Relaxed structures: amorphous SiO2/HfO2 with an oxide layer of 50% Pr and 50% Ta

Each slab has the added oxide between SiO2 below and HfO2 above. Learned potentials melted, quenched and relaxed it. DFT then relaxed only its middle, for up to 12 steps.

A slab (Hf24O112Pr4Si24Ta4), relaxed in r2SCAN:
168
Lattice="10.5 0 0 0 10.5 0 0 0 30" pbc="T T F"
O 4.976 3.59 5.448
O 7.311 4.863 5.5
O 5.118 6.359 5.508
O 5.819 0.955 5.649
O 6.064 8.851 5.56
O 8.28 0.032 5.781
O 0.345 1.408 5.827
O 8.697 2.614 5.754
O 3.318 1.573 5.926
Si 5.746 4.946 5.964
Si 4.845 2.131 6.2
Si 5.002 7.804 6.238
O 3.46 8.271 6.163
Si 6.719 10.214 6.185
Si 9.296 1.217 6.33
Si 8.514 4.124 6.312
O 9.864 5.05 6.257
Si 1.825 1.175 6.504
O 1.703 10.051 6.51
O 1.164 7.209 6.715
Si 2.095 8.552 6.99
Si 0.31 5.913 7.289
O 5.679 4.941 7.597
O 5.481 2.404 7.71
O 1.847 2.175 7.792
O 7.958 3.794 7.808
O 5.318 7.782 7.838
O 6.62 9.999 7.822
O 9.252 0.925 7.96
O 1.253 4.799 8.022
Si 6.4 3.652 8.281
O 9.771 6.56 8.315
O 2.117 8.838 8.588
Si 1.799 3.466 8.771
Si 5.643 9.071 8.771
O 8.858 8.914 8.989
O 4.357 10.012 9.089
O 3.299 3.969 9.216
Si 9.09 0.048 9.299
Si 9.601 7.573 9.569
Si 2.921 9.659 9.715
O 6.303 3.491 9.902
O 0.977 2.876 10.032
O 7.79 0.604 10.076
O 2.344 0.554 10.22
O 0.582 7.626 10.195
O 10.329 0.399 10.297
O 5.868 8.381 10.258
O 4.984 5.912 10.399
Si 3.748 4.852 10.491
Si 1.052 1.394 10.79
O 8.668 7.222 10.838
O 2.971 8.478 10.829
O 2.463 5.772 10.9
Si 1.85 7.312 11.114
Si 5.36 7.215 11.31
Si 5.793 2.99 11.375
O 5.915 1.352 11.579
O 4.252 3.665 11.574
Si 7.418 0.596 11.65
O 7.677 9.54 12.104
Si 8.095 7.934 12.188
O 1.266 1.709 12.327
O 6.638 7.146 12.335
O 4.266 7.205 12.547
O 8.294 1.591 12.591
O 6.644 3.617 12.592
O 1.466 7.358 12.649
Si 7.708 2.797 13.572
O 8.816 7.574 13.551
Pr 2.531 2.847 13.838
Ta 2.877 6.631 13.827
O 8.758 3.869 14.11
O 1.77 5.149 14.13
O 6.904 2.019 14.749
Pr 6.184 7.651 14.818
O 4.314 1.578 14.854
O 2.549 8.051 14.921
O 6.179 9.925 14.916
Pr 9.657 5.721 15.023
O 4.353 5.956 14.97
Si 5.79 0.956 15.288
O 1.539 1.86 15.629
O 7.995 7.127 16.051
O 3.26 3.761 16.264
O 9.477 0.892 16.521
O 10.409 4.065 16.617
O 2.947 10.39 16.593
Ta 2.665 8.621 16.809
Pr 9.045 9.14 16.788
O 5.592 1.036 16.919
Hf 3.466 1.862 16.871
Ta 0.178 2.247 16.9
O 4.281 7.598 16.922
O 0.814 7.879 16.914
Hf 4.047 5.394 16.991
O 5.661 4.315 17.379
O 1.74 2.408 18.165
O 2.279 5.7 18.485
O 7.326 9.315 18.466
O 2.357 8.85 18.689
O 4.278 2.011 18.762
O 9.836 2.655 18.767
O 7.284 5.931 18.929
O 10.128 5.879 18.899
O 4.811 6.002 18.944
O 10.016 9.104 18.851
Hf 5.97 0.648 18.982
O 6.965 2.543 18.992
O 4.872 9.398 19.045
Hf 0.779 4.166 19.101
Hf 0.807 7.563 19.127
Ta 6.222 4.304 19.232
Hf 6.123 7.731 19.258
O 7.508 0.574 20.342
Hf 8.685 2.31 20.381
O 2.327 3.992 20.435
Hf 3.413 5.81 20.398
Hf 8.754 5.943 20.431
Hf 3.395 9.317 20.432
Hf 8.803 9.492 20.395
O 2.265 0.457 20.507
Hf 3.249 2.097 20.477
O 7.66 4.193 20.647
O 2.259 7.446 20.647
O 7.579 7.752 20.62
O 4.934 4.143 20.712
O 10.172 4.159 20.843
O 4.846 0.698 20.855
O 9.929 0.664 20.907
O 4.846 7.594 20.878
O 10.11 7.594 20.874
O 3.705 2.366 22.519
O 8.956 2.362 22.519
O 3.707 5.859 22.514
O 8.954 5.864 22.514
O 3.705 9.375 22.512
O 8.953 9.374 22.51
O 0.98 2.364 22.718
O 6.23 2.361 22.708
O 0.977 5.861 22.711
O 6.229 5.857 22.715
O 0.978 9.366 22.708
O 6.227 9.361 22.711
Hf 5.111 0.611 23
Hf 10.362 0.614 23.003
Hf 5.112 4.108 23.005
Hf 10.364 4.111 23.006
Hf 5.117 7.609 23.001
Hf 10.365 7.614 22.998
Hf 2.448 2.362 24.105
Hf 7.695 2.358 24.101
Hf 2.45 5.861 24.097
Hf 7.7 5.858 24.1
Hf 2.449 9.366 24.095
Hf 7.7 9.363 24.097
O 1.296 0.611 24.529
O 3.738 0.614 24.474
O 6.544 0.611 24.526
O 8.987 0.611 24.475
O 1.299 4.115 24.532
O 3.74 4.113 24.478
O 6.548 4.107 24.53
O 8.987 4.113 24.474
O 1.303 7.614 24.52
O 3.741 7.615 24.467
O 6.553 7.609 24.526
O 8.992 7.615 24.467

A slab (Hf24O112Pr4Si24Ta4), relaxed in r2SCAN:
168
Lattice="10.5 0 0 0 10.5 0 0 0 31" pbc="T T F"
O 4.485 0.013 5.419
O 4.401 7.62 5.481
O 4.502 2.638 5.965
Si 3.951 9.093 6.018
O 2.312 8.982 6.059
O 3.802 5.15 6.161
Si 5.057 1.201 6.416
O 6.688 1.162 6.581
O 2.048 3.235 6.793
Si 3.596 3.694 6.809
Si 4.222 6.594 6.762
O 0.42 6.954 7.196
Si 1.615 8.083 7.268
O 10.227 4.294 7.418
O 8.996 0.065 7.468
O 5.656 6.439 7.505
O 4.698 9.013 7.481
O 8.428 6.353 7.694
O 2.917 7.122 7.677
Si 7.608 0.792 7.897
O 4.47 0.941 7.933
Si 0.862 3.185 7.893
Si 9.959 5.845 7.935
O 0.477 1.61 8.076
O 0.916 9.347 8.069
Si 10.395 0.1 8.33
O 4.059 3.789 8.357
Si 6.963 6.134 8.397
Si 5.059 10.08 8.629
O 6.933 4.547 8.687
O 8.03 2.126 8.768
O 6.671 10.283 8.796
O 1.39 3.783 9.32
O 0.17 6.086 9.404
Si 7.69 3.441 9.662
O 6.934 6.882 9.803
Si 3.55 3.811 9.943
O 4.147 10.135 9.937
O 10.287 10.397 9.969
O 9.092 4.053 10.237
Si 1.296 5.213 10.15
O 2.906 5.32 10.288
O 4.552 7.74 10.42
O 4.943 3.704 10.74
O 2.777 2.595 10.784
O 2.042 8.719 10.817
Si 6.071 7.539 11.014
Si 3.661 8.982 10.961
O 7.139 2.76 11.072
Si 0.775 9.726 11.199
O 6.875 8.816 11.487
O 0.654 5.008 11.623
Si 9.899 3.967 11.661
O 1.656 0.466 11.777
O 0.124 2.512 11.774
Si 1.721 2.053 11.878
Si 5.688 2.822 11.878
O 5.421 1.232 12.152
O 5.725 6.449 12.186
O 10.159 9.206 12.197
Pr 8.255 10.474 12.161
O 4.27 9.379 12.403
O 8.917 4.365 12.844
Si 5.094 0.025 13.23
O 5.539 3.579 13.268
O 2.268 2.424 13.351
O 3.252 4.92 13.727
Ta 5.177 5.538 13.707
O 6.519 10.134 13.915
O 2.197 8.549 14.082
O 8.806 0.871 14.281
Si 2.36 3.71 14.338
Si 8.448 4.74 14.337
O 6.964 5.348 14.323
O 4.051 0.38 14.406
O 0.855 4.189 14.658
O 9.249 5.996 15.015
Pr 1.133 6.635 15.044
O 4.763 6.688 15.061
O 8.531 3.438 15.28
Ta 2.948 9.609 15.351
Hf 7.77 10.493 15.671
O 2.914 3.161 15.797
Pr 0.018 1.964 15.941
O 1.669 0.239 16.057
O 7.461 8.411 16.106
O 9.654 10.088 16.341
O 6.215 1.246 16.503
O 2.469 5.632 16.597
Ta 8.329 6.877 16.605
O 2.236 8.257 16.657
O 4.536 9.484 16.711
O 10.162 7.506 16.788
Hf 7.348 3.076 16.912
O 7.089 5.347 16.93
Si 2.567 4.111 17.117
O 8.581 1.546 17.262
Pr 4.29 6.975 17.421
Hf 0.604 9.324 17.432
O 1.161 3.547 17.739
Ta 5.157 0.257 17.97
O 8.791 3.982 18.162
O 3.764 4.174 18.178
O 0.427 1.005 18.532
O 6.233 3.312 18.517
O 8.225 6.88 18.531
O 3.809 1.447 18.632
O 6.959 0.152 18.805
O 9.785 9.111 18.984
O 2.015 9.616 19.039
Hf 8.971 0.557 19.204
Hf 7.24 5.045 19.222
O 0.49 6.03 19.214
O 5.791 6.428 19.167
Hf 10.42 4.146 19.299
O 4.875 9.525 19.383
O 3.38 7.121 19.572
Hf 4.586 3.246 19.791
Hf 2.011 0.922 19.883
Hf 9.637 7.277 19.9
O 9.071 2.165 20.372
O 8.983 5.202 20.587
Hf 2.398 8.39 20.624
O 5.964 4.464 20.711
O 5.648 1.588 20.805
O 3.444 4.715 20.844
Hf 6.249 10.025 20.818
O 0.825 3.321 20.899
Hf 4.763 6.305 20.923
O 8.29 9.988 20.975
O 0.514 8.044 21.221
O 3.254 2.232 21.254
O 0.667 0.576 21.373
O 3.006 10.14 21.461
O 5.937 8.123 21.565
O 8.574 7.356 21.768
Hf 10.005 2.12 22.178
O 3.151 7.328 22.211
Hf 2.28 3.877 22.313
Hf 9.538 9.114 22.613
Hf 4.926 2.051 22.673
Hf 9.634 5.684 22.681
O 5.726 0.046 22.785
O 5.588 5.872 22.768
O 1.182 5.417 22.93
Hf 2.085 0.326 23.165
O 9.275 3.75 23.211
Hf 6.948 7.369 23.246
O 9.234 0.582 23.308
O 1.333 2.254 23.337
O 3.967 3.877 23.439
O 6.755 2.457 23.503
O 0.8 9.381 23.469
O 10.213 7.291 23.717
Hf 1.805 7.449 23.72
O 7.89 9.048 23.864
O 3.801 1.068 23.989
O 8.011 5.791 23.953
Hf 7.523 0.706 24.423
O 2.921 9.182 24.421
Hf 4.841 9.633 24.402
Hf 4.609 5.591 24.462
Hf 7.647 3.833 24.638
O 5.407 7.661 24.573
O 2.855 6.322 24.965
O 5.993 4.592 25.436
O 8.246 2.178 25.542
O 6.081 0.014 25.593

A slab (Hf24O112Pr4Si24Ta4), relaxed in r2SCAN:
168
Lattice="10.5 0 0 0 10.5 0 0 0 30" pbc="T T F"
O 0.985 2.749 5.417
O 1.237 5.369 5.543
O 4.037 5.784 5.615
O 2.121 0.061 5.791
O 10.129 0.573 5.792
O 2.299 7.861 5.769
O 9.185 4.072 5.999
Si 1.067 1.28 6.126
Si 0.334 4.105 6.114
O 6.572 4.59 6.102
Si 2.515 6.272 6.091
O 8.583 8.67 6.096
O 7.373 2.01 6.179
O 6.233 7.219 6.162
Si 5.492 5.781 6.428
Si 7.741 3.559 6.63
O 6.373 9.893 6.636
Si 1.964 9.177 6.666
Si 9.562 9.841 6.704
Si 7.108 8.425 6.795
Si 7.122 0.737 7.194
O 0.416 9.106 7.216
O 8.574 0.166 7.721
O 1.441 1.63 7.695
O 0.587 4.054 7.715
O 2.531 6.176 7.709
O 5.068 5.57 7.989
O 2.905 9.26 7.992
O 7.752 3.458 8.286
O 3.155 3.699 8.259
Si 1.657 3.068 8.431
O 7.347 8.009 8.354
O 6.284 1.317 8.45
Si 3.575 5.255 8.543
Si 2.538 8.777 9.497
O 1.129 7.987 9.647
Si 7.246 4.023 9.737
Si 7.546 7.298 9.789
O 7.328 5.65 9.862
Si 6.556 1.821 10.001
O 5.737 3.329 10.023
O 3.813 7.91 9.998
O 1.634 2.884 10.08
O 3.323 5.487 10.083
O 9.114 7.488 10.117
O 7.911 2.685 10.51
O 2.387 9.993 10.533
Si 0.079 7.31 10.659
O 6.719 8.249 10.796
O 6.462 0.477 10.862
O 0.616 5.809 11.062
Si 3.758 6.685 11.059
O 3.694 1.529 11.236
Si 2.537 2.699 11.45
Si 6.257 9.567 11.647
Si 3.388 0.012 11.678
O 5.086 6.248 11.82
O 4.639 9.507 11.899
O 3.398 3.934 12.043
O 2.683 6.965 12.258
O 0.184 7.774 12.293
Si 1.173 6.417 12.502
O 1.638 2.21 12.702
Ta 5.048 4.569 12.83
O 6.965 4.604 12.82
O 6.89 9.554 13.087
O 0.149 0.213 13.152
O 2.765 10.421 13.178
O 5.761 2.629 13.51
Si 1.467 0.883 13.657
O 1.039 5.449 13.739
Pr 9.018 9.437 13.828
O 9.215 4.256 14.028
Ta 7.425 3.733 14.49
O 4.718 5.148 14.468
Si 0.092 4.564 14.736
Pr 4.16 8.813 14.713
O 3.593 2.53 14.84
O 8.071 2.002 14.918
Si 5.128 2.088 14.929
O 0.849 3.221 15.156
O 2.385 7.491 15.178
O 8.502 7.725 15.197
O 1.695 0.848 15.291
O 5.168 0.538 15.398
O 5.768 7.493 15.693
O 7.448 5.123 15.835
O 5.945 3.091 15.927
O 9.407 10.366 15.973
O 10.488 5.467 16.097
Ta 2.314 2.652 16.236
O 2.74 4.448 16.618
Hf 1.805 6.382 16.591
Ta 7.35 7.975 16.589
Hf 8.266 1.264 16.798
O 6.986 9.826 16.879
O 3.642 9.256 17.023
Pr 5.223 5.215 17.052
O 9.244 3.111 17.286
Pr 0.789 10.066 17.276
Hf 5.114 0.196 17.539
Hf 8.678 5.048 17.47
O 3.718 1.717 17.59
O 8.858 7.105 17.733
O 1.305 2.064 17.813
O 1.094 7.768 17.782
O 6.564 1.589 18.14
O 3.281 6.462 18.118
O 6.357 7.119 18.145
O 9.59 0.974 18.366
O 7.107 4.369 18.49
O 10.048 5.02 19.003
Hf 3.247 8.444 18.965
Hf 10.437 2.993 19.073
O 5.011 9.457 19.142
O 2.385 10.245 19.184
O 4.718 4.378 19.402
O 10.262 9.149 19.42
Hf 2.758 1.686 19.54
O 1.935 3.81 19.532
Hf 10.083 7.166 19.455
Hf 6.364 2.919 19.663
O 7.529 9.693 19.788
Hf 3.095 5.374 19.932
Hf 6.431 8.057 19.899
Hf 9.167 0.104 20.088
O 4.633 1.91 20.301
O 8.256 2.192 20.314
O 1.492 6.982 20.259
O 4.461 7.255 20.339
O 0.847 1.702 20.377
O 8.23 7.191 20.386
O 2.884 0.509 22.01
O 6.393 0.513 22.008
O 9.894 0.512 22.003
O 2.882 5.761 22.012
O 6.391 5.766 22.008
O 9.889 5.765 22.014
O 2.887 3.033 22.21
O 6.389 3.037 22.2
O 9.888 3.04 22.202
O 2.897 8.286 22.207
O 6.396 8.289 22.198
O 9.899 8.287 22.206
Hf 1.135 1.919 22.493
Hf 4.639 1.922 22.495
Hf 8.141 1.921 22.489
Hf 1.145 7.17 22.5
Hf 4.646 7.173 22.494
Hf 8.145 7.172 22.494
Hf 2.887 4.505 23.595
Hf 6.391 4.506 23.589
Hf 9.888 4.505 23.595
Hf 2.897 9.755 23.595
Hf 6.398 9.755 23.59
Hf 9.899 9.758 23.591
O 1.14 0.544 23.965
O 4.642 0.546 23.963
O 8.15 0.546 23.959
O 1.134 3.353 24.022
O 4.641 3.357 24.02
O 8.137 3.355 24.018
O 1.139 5.794 23.972
O 4.638 5.796 23.961
O 8.136 5.798 23.967
O 1.15 8.602 24.027
O 4.652 8.605 24.022
O 8.145 8.605 24.02

A slab (Hf24O112Pr4Si24Ta4), relaxed in r2SCAN:
168
Lattice="10.5 0 0 0 10.5 0 0 0 30" pbc="T T F"
O 3.092 10.142 5.434
O 5.09 1.649 5.452
O 2.459 2.173 5.467
O 7.808 2.2 5.717
O 2.63 7.328 5.741
Si 3.602 1.123 5.937
O 10.441 2.784 6.032
O 6.095 4.151 5.978
O 2.141 4.635 6.125
O 9.418 0.23 6.195
Si 6.279 2.517 6.168
O 0.182 6.115 6.187
Si 3.26 8.761 6.284
Si 1.507 3.139 6.364
Si 9.194 1.832 6.493
Si 1.749 6.162 6.517
O 4.846 8.746 6.508
O 8.343 5.433 6.624
O 9.32 8.074 6.751
O 6.265 6.781 6.924
Si 6.777 5.261 6.969
O 7.219 9.412 7.047
Si 9.443 6.507 7.123
Si 8.832 9.543 7.147
Si 6.088 8.315 7.414
O 3.617 1.126 7.568
O 6.202 2.205 7.767
O 2.619 8.9 7.762
O 1.699 2.822 7.959
O 8.988 1.961 8.118
O 1.749 6.509 8.125
O 6.53 4.688 8.468
Si 3.077 2.262 8.595
O 9.324 9.931 8.646
O 4.138 3.494 8.695
Si 5.746 3.326 8.845
O 9.465 6.393 8.754
Si 2.61 7.685 8.837
O 5.972 8.357 9.047
O 3.969 6.852 9.15
Si 9.048 0.893 9.33
O 2.718 1.64 10.041
Si 5.237 7.319 10.097
O 1.942 8.191 10.222
O 7.789 1.089 10.314
O 10.365 1.113 10.253
O 6.132 2.862 10.326
Si 9.529 6.46 10.338
O 5.944 5.973 10.703
O 8.509 5.325 10.758
O 0.5 6.083 10.874
O 9.151 7.88 11.119
Si 1.536 7.186 11.434
O 4.89 8.172 11.444
Si 2.495 2.151 11.54
Si 7.327 2.305 11.456
Si 7.161 5.335 11.617
O 2.709 3.736 11.696
Si 10.112 1.169 11.849
O 2.794 6.4 11.981
O 8.914 2.176 12.2
O 7.136 3.864 12.222
O 1.157 1.597 12.336
O 3.66 1.426 12.445
O 9.771 10.165 12.431
Si 9.76 8.562 12.471
O 6.37 1.481 12.571
O 0.794 8.03 12.625
O 7.334 6.422 12.819
Ta 3.459 4.923 13.046
Si 4.571 7.975 13.029
Si 5.003 2.012 13.21
O 4.815 3.606 13.423
O 3.34 8.833 13.524
O 4.663 6.441 13.607
O 9.061 8.061 13.908
O 5.905 8.658 13.885
O 2.258 4.585 14.324
Ta 7.234 7.408 14.43
Pr 2.657 0.2 14.45
O 4.77 1.294 14.64
O 9.139 3.96 14.58
O 0.28 0.857 14.877
O 6.855 5.754 15.358
Ta 7.773 4.127 15.706
Pr 0.654 3.851 15.836
Pr 6.212 10.496 15.793
O 7.525 8.421 16.044
O 7.233 2.353 16.301
Pr 10.483 7.666 16.267
O 1.531 9.414 16.256
O 1.995 1.934 16.562
O 1.478 5.87 16.617
O 4.126 9.979 16.608
Ta 0.317 0.603 16.654
O 8.889 4.871 17.015
O 9.754 2.076 17.222
O 9.537 9.771 17.242
Hf 2.936 9.114 17.891
O 3.923 7.315 18.048
O 6.664 0.269 18.161
O 3.699 4.003 18.239
O 6.576 4.083 18.243
O 9.241 7.312 18.241
Hf 7.894 2.176 18.336
O 1.169 3.937 18.312
O 1.401 7.685 18.337
Hf 2.58 5.779 18.355
O 1.561 0.344 18.452
Hf 2.466 2.359 18.487
O 6.77 7.388 18.557
Hf 8.065 9.094 18.613
Hf 7.979 5.639 18.82
O 8.906 0.768 19.345
O 8.833 3.602 19.362
O 4.131 1.904 19.576
O 4.197 9.37 19.554
Hf 5.237 3.961 19.728
Hf 5.21 7.448 19.788
Hf 5.503 0.409 19.903
Hf 0.145 7.465 19.894
Hf 0.189 0.22 20.004
Hf 0.092 4.083 19.992
O 4.169 5.722 19.981
O 9.405 9.033 20.114
O 6.62 2.185 20.233
O 1.48 5.717 20.228
O 9.449 5.799 20.212
O 1.191 2.196 20.282
O 6.643 5.577 20.389
O 6.689 9.216 20.361
O 1.401 9.134 20.463
O 0.251 0.428 22.014
O 5.5 0.423 22.026
O 0.246 3.924 22.015
O 5.496 3.918 22.028
O 0.248 7.425 22.016
O 5.497 7.414 22.028
O 2.78 0.423 22.21
O 8.028 0.421 22.22
O 2.776 3.927 22.212
O 8.023 3.918 22.228
O 2.778 7.425 22.212
O 8.026 7.42 22.223
Hf 1.662 2.174 22.494
Hf 6.912 2.168 22.515
Hf 1.661 5.675 22.496
Hf 6.911 5.669 22.514
Hf 1.663 9.175 22.496
Hf 6.915 9.17 22.51
Hf 4.246 0.421 23.607
Hf 9.504 0.422 23.605
Hf 4.245 3.922 23.609
Hf 9.503 3.919 23.607
Hf 4.245 7.421 23.609
Hf 9.502 7.421 23.606
O 0.299 2.174 23.972
O 3.099 2.174 24.023
O 5.542 2.168 23.987
O 8.356 2.168 24.04
O 0.298 5.672 23.973
O 3.099 5.675 24.028
O 5.542 5.667 23.987
O 8.357 5.672 24.036
O 0.297 9.177 23.971
O 3.098 9.173 24.031
O 5.541 9.171 23.977
O 8.355 9.172 24.036

A slab (Hf24O112Pr4Si24Ta4), relaxed in r2SCAN:
168
Lattice="10.5 0 0 0 10.5 0 0 0 30" pbc="T T F"
O 4.387 8.602 5.423
O 2.157 7.042 5.564
O 7.006 9.18 5.589
O 1.742 9.541 5.642
O 4.971 0.527 5.834
O 9.665 8.575 5.851
Si 2.89 8.423 5.999
Si 5.517 9.542 6.14
O 10.315 5.756 6.243
O 5.868 2.868 6.278
O 2.182 4.626 6.303
O 7.888 6.806 6.347
O 10.125 0.453 6.371
O 8.047 4.34 6.448
Si 8.16 8.385 6.422
Si 1.388 6 6.541
Si 0.329 9.527 6.461
O 3.144 2.26 6.586
Si 4.702 1.822 6.745
O 0.4 2.81 6.762
Si 8.85 5.644 6.912
Si 1.938 3.24 7.066
Si 7.188 3.207 7.17
Si 9.874 1.693 7.343
O 8.286 2.009 7.325
O 3.113 8.473 7.616
O 5.635 9.435 7.754
O 8.072 8.752 8.017
O 0.643 9.047 7.999
O 1.496 6.551 8.072
O 4.987 1.571 8.337
O 8.966 5.626 8.535
Si 1.843 8.073 8.54
O 6.578 3.609 8.639
O 1.97 3.516 8.651
O 10.328 1.296 8.828
Si 6.776 9.222 8.88
Si 5.472 2.705 9.392
O 6.157 8.135 9.9
O 7.362 10.402 9.862
Si 2.532 2.962 10.044
O 4.121 3.268 10.037
O 1.992 1.411 10.234
Si 9.154 5.896 10.16
O 1.948 8.086 10.15
Si 0.412 0.889 10.266
O 9.934 7.311 10.461
O 6.33 2.095 10.569
O 0.191 9.838 10.668
O 10.075 4.699 10.767
Si 0.574 8.317 11.023
Si 6.624 0.645 11.113
O 7.791 5.924 11.072
O 1.988 3.822 11.262
O 10.017 1.619 11.396
Si 5.808 8.6 11.413
O 5.312 10.202 11.388
Si 0.651 4.393 11.94
O 4.544 7.787 11.97
O 7.236 3.821 12.445
O 7.09 8.583 12.391
O 7.349 1.033 12.551
Si 7.412 5.426 12.603
O 1.088 5.728 12.679
O 0.752 8.209 12.669
Si 0.08 1.749 12.925
O 5.069 2.216 12.862
O 1.421 0.919 13.03
Si 6.595 2.502 13.111
O 0.192 3.357 13.079
O 6.03 6.039 13.301
Pr 3.565 0.724 13.54
O 8.608 5.788 13.632
Si 1.268 6.957 13.665
Ta 4.719 7.366 13.844
Pr 8.375 9.574 13.943
O 2.877 7.081 13.975
O 9.601 1.207 14.119
O 4.906 9.232 14.155
O 6.906 2.655 14.697
O 3.244 2.675 14.769
O 0.538 6.824 15.087
O 9.519 3.862 15.384
Ta 8.882 5.652 15.598
O 8.607 7.656 15.591
O 5.079 7.368 15.83
O 7.048 9.683 15.843
O 3.11 10.192 15.855
Hf 9.886 2.094 16.029
O 2.173 4.925 16.33
O 7.222 5.183 16.343
Hf 5.091 9.561 16.265
O 5.215 1.178 16.437
Ta 2.972 3.291 16.422
O 1.423 1.899 16.534
Ta 6.349 2.588 16.501
O 10.099 10.21 16.462
O 4.91 4.005 16.611
O 8.063 1.53 16.712
Hf 8.566 8.889 17.139
Hf 1.583 10.377 17.077
O 9.93 5.651 17.202
Hf 1.214 6.515 17.221
Hf 5.599 6.052 17.352
O 1.903 8.431 17.555
O 9.875 2.64 18.057
O 6.93 7.471 18.062
O 3.706 6.717 18.163
O 9.949 7.994 18.246
O 4.923 9.297 18.273
O 6.779 2.698 18.407
O 3.179 2.939 18.385
O 7.579 10.034 18.701
Hf 8.551 1.386 18.825
O 2.589 0.042 18.92
O 1.391 5.671 19.023
O 5.472 5.151 19.153
Hf 3.265 8.451 19.163
O 10.135 0.176 19.329
Pr 10.131 4.327 19.628
Hf 6.595 8.556 19.688
O 8.104 5.186 19.848
Hf 3.085 1.725 19.912
Pr 3.331 4.995 19.954
Hf 10.211 8.869 20.011
Hf 6.745 3.902 20.053
O 1.55 8.134 20.43
O 8.345 2.506 20.48
O 4.782 2.686 20.531
O 1.563 2.756 20.508
O 4.819 7.887 20.47
O 8.384 8.114 20.535
O 3.157 9.265 22.149
O 10.158 9.27 22.148
O 3.151 4.02 22.154
O 6.652 4.016 22.153
O 10.15 4.019 22.152
O 6.652 9.268 22.151
O 3.154 1.491 22.339
O 6.649 1.491 22.344
O 10.151 1.494 22.346
O 3.151 6.74 22.349
O 6.655 6.738 22.341
O 10.148 6.742 22.347
Hf 1.402 2.609 22.632
Hf 4.9 2.611 22.634
Hf 8.4 2.609 22.634
Hf 1.401 7.856 22.632
Hf 4.904 7.857 22.633
Hf 8.401 7.859 22.632
Hf 3.154 0.021 23.73
Hf 6.65 0.023 23.735
Hf 10.153 0.021 23.732
Hf 3.148 5.27 23.739
Hf 6.652 5.272 23.736
Hf 10.146 5.271 23.737
O 1.399 3.975 24.108
O 4.898 3.978 24.109
O 8.399 3.979 24.108
O 1.406 9.225 24.103
O 4.905 9.228 24.105
O 8.405 9.232 24.1
O 1.405 1.167 24.155
O 4.899 1.172 24.162
O 8.399 1.171 24.161
O 1.395 6.417 24.162
O 4.904 6.42 24.16
O 8.397 6.423 24.167
